Relaxed structures: Pm-3m Ca3SnO(100) on P2/c ZnWO4(010)

2 cells of Ca3SnO(100) on 2 of ZnWO4(010), with [001] along [001]; the film is strained by +2.1% and −3.1% in the plane and +0.5% along its normal. The learned potential PET-MAD placed the film on the substrate, for up to three pairs of terminations. DFT then relaxed up to 6 Å on each side of the interface, with the rest of the substrate held and the rest of the film rigid, and the same atoms of each slab alone.

The interface (30 Ca, 74 O, 10 Sn, 16 W and 16 Zn atoms), relaxed in r2SCAN+rVV10:
146
Lattice="0.0412 4.9081 0 -9.322 0 0 0 0 60.48" pbc="T T F"
O -5.84 2.785 6.673
O -1.179 2.785 6.673
O -8.092 4.588 6.674
O -3.431 4.588 6.674
Zn -4.657 1.235 7.209
Zn 0.004 1.235 7.209
W -6.967 3.686 7.719
W -2.306 3.686 7.719
O -5.961 0.275 8.246
O -1.3 0.275 8.246
O -8.009 2.187 8.246
O -3.348 2.187 8.246
O -5.956 2.75 9.425
O -1.295 2.75 9.425
O -7.971 4.616 9.422
O -3.31 4.616 9.422
W -6.982 1.228 9.894
W -2.321 1.228 9.894
Zn -4.631 3.682 10.639
Zn 0.03 3.682 10.639
O -5.792 0.475 10.992
O -1.131 0.475 10.992
O -8.176 1.979 10.991
O -3.515 1.979 10.991
O -5.77 2.93 12.368
O -1.109 2.93 12.368
O -8.151 4.432 12.368
O -3.49 4.432 12.368
Zn -4.651 1.227 12.687
Zn 0.01 1.227 12.687
W -6.961 3.681 13.479
W -2.3 3.681 13.479
O -5.975 0.316 13.919
O -1.314 0.316 13.919
O -7.988 2.138 13.919
O -3.327 2.138 13.919
O -5.954 2.77 15.118
O -1.293 2.77 15.118
O -7.967 4.592 15.118
O -3.306 4.592 15.118
W -6.981 1.227 15.558
W -2.32 1.227 15.558
Zn -4.63 3.681 16.35
Zn 0.031 3.681 16.35
O -5.791 0.476 16.669
O -1.13 0.476 16.669
O -8.171 1.978 16.669
O -3.51 1.978 16.669
O -5.77 2.93 18.057
O -1.109 2.93 18.057
O -8.151 4.432 18.057
O -3.49 4.432 18.057
Zn -4.651 1.227 18.376
Zn 0.01 1.227 18.376
W -6.961 3.681 19.168
W -2.3 3.681 19.168
O -5.975 0.316 19.608
O -1.314 0.316 19.608
O -7.988 2.138 19.608
O -3.327 2.138 19.608
O -5.954 2.77 20.807
O -1.293 2.77 20.807
O -7.967 4.592 20.807
O -3.306 4.592 20.807
W -6.981 1.227 21.247
W -2.32 1.227 21.247
Zn -4.63 3.681 22.039
Zn 0.031 3.681 22.039
O -5.791 0.476 22.358
O -1.13 0.476 22.358
O -8.171 1.978 22.358
O -3.51 1.978 22.358
O -5.762 2.88 23.735
O -8.161 4.395 23.747
O -1.101 2.964 23.785
O -3.452 4.5 23.77
Zn -0.011 1.218 24.025
Zn -4.635 1.234 24.063
W -7.022 3.551 24.823
W -2.249 3.78 24.882
O -5.95 0.165 25.308
O -7.98 2.02 25.281
O -1.285 0.406 25.383
O -3.333 2.29 25.373
O -5.921 2.575 26.45
O -7.938 4.423 26.533
O -3.297 4.759 26.525
O -1.214 2.849 26.583
W -6.843 1.015 26.94
W -2.324 1.377 26.997
Zn -4.633 3.639 27.332
Zn -9.085 3.502 27.827
O -8.033 1.776 28.048
O -5.749 0.207 28.084
O -3.416 2.333 28.148
O -1.371 0.583 28.3
O -0.103 3.517 29.75
Ca -2.297 3.715 29.726
Ca -9.077 1.082 29.922
Sn -2.469 1.118 32.075
Ca -9.212 3.531 32.122
Ca -4.979 3.513 32.156
Sn -7.095 1.07 32.418
Ca -2.43 3.535 34.462
Ca -4.758 1.075 34.587
Ca -0.151 1.079 34.589
O -4.753 3.53 34.573
O -0.113 3.534 34.597
Ca -7.097 3.53 34.668
Sn -7.115 1.077 36.991
Sn -2.454 1.077 36.991
Ca -4.763 3.531 36.991
Ca -0.102 3.531 36.991
Ca -4.784 1.077 39.407
Ca -0.123 1.077 39.407
Ca -7.094 3.531 39.407
O -4.763 3.531 39.407
Ca -2.433 3.531 39.407
O -0.102 3.531 39.407
Sn -7.115 1.077 41.824
Sn -2.454 1.077 41.824
Ca -4.763 3.531 41.824
Ca -0.102 3.531 41.824
Ca -4.784 1.077 44.241
Ca -0.123 1.077 44.241
Ca -7.094 3.531 44.241
O -4.763 3.531 44.241
Ca -2.433 3.531 44.241
O -0.102 3.531 44.241
Sn -7.115 1.077 46.658
Sn -2.454 1.077 46.658
Ca -4.763 3.531 46.658
Ca -0.102 3.531 46.658
Ca -4.804 1.081 49.048
O -4.786 3.532 49.028
Ca -2.438 3.532 48.961
Ca -0.103 1.076 49.074
O -0.088 3.527 49.096
Ca -7.092 3.535 49.183
Sn -2.433 1.073 51.277
Ca -4.495 3.535 51.485
Ca -0.361 3.519 51.502
Sn -7.128 1.091 51.66
Ca -4.353 1.074 53.728
O -4.82 3.538 53.756
Ca -6.916 3.553 53.751

The strained slab of Pm-3m Ca3SnO(100) alone (30 Ca, 10 O and 10 Sn atoms), relaxed in r2SCAN+rVV10:
50
Lattice="0.0412 4.9081 0 -9.322 0 0 0 0 38.4" pbc="T T F"
Ca -9.012 1.114 7.333
O -0.152 3.444 7.279
Ca -2.243 3.525 7.356
Sn -2.472 1.065 9.4
Ca -9.134 3.536 9.538
Ca -5.013 3.509 9.531
Sn -7.073 1.066 9.755
Ca -2.424 3.519 11.833
O -4.745 3.516 11.947
Ca -4.771 1.063 11.957
Ca -0.121 1.069 11.968
O -0.109 3.523 11.99
Ca -7.086 3.52 12.056
Sn -7.107 1.066 14.364
Sn -2.446 1.066 14.364
Ca -4.756 3.52 14.364
Ca -0.095 3.52 14.364
Ca -4.776 1.066 16.781
Ca -0.115 1.066 16.781
Ca -7.086 3.52 16.781
O -4.756 3.52 16.781
Ca -2.425 3.52 16.781
O -0.095 3.52 16.781
Sn -7.107 1.066 19.198
Sn -2.446 1.066 19.198
Ca -4.756 3.52 19.198
Ca -0.095 3.52 19.198
Ca -4.776 1.066 21.614
Ca -0.115 1.066 21.614
Ca -7.086 3.52 21.614
O -4.756 3.52 21.614
Ca -2.425 3.52 21.614
O -0.095 3.52 21.614
Sn -7.107 1.066 24.031
Sn -2.446 1.066 24.031
Ca -4.756 3.52 24.031
Ca -0.095 3.52 24.031
Ca -2.43 3.521 26.334
Ca -4.796 1.07 26.422
Ca -0.096 1.065 26.447
O -4.778 3.521 26.401
O -0.081 3.516 26.469
Ca -7.084 3.524 26.556
Sn -2.425 1.062 28.651
Ca -4.488 3.524 28.858
Ca -0.353 3.508 28.876
Sn -7.12 1.079 29.034
Ca -4.345 1.063 31.102
Ca -6.908 3.542 31.125
O -4.812 3.527 31.129
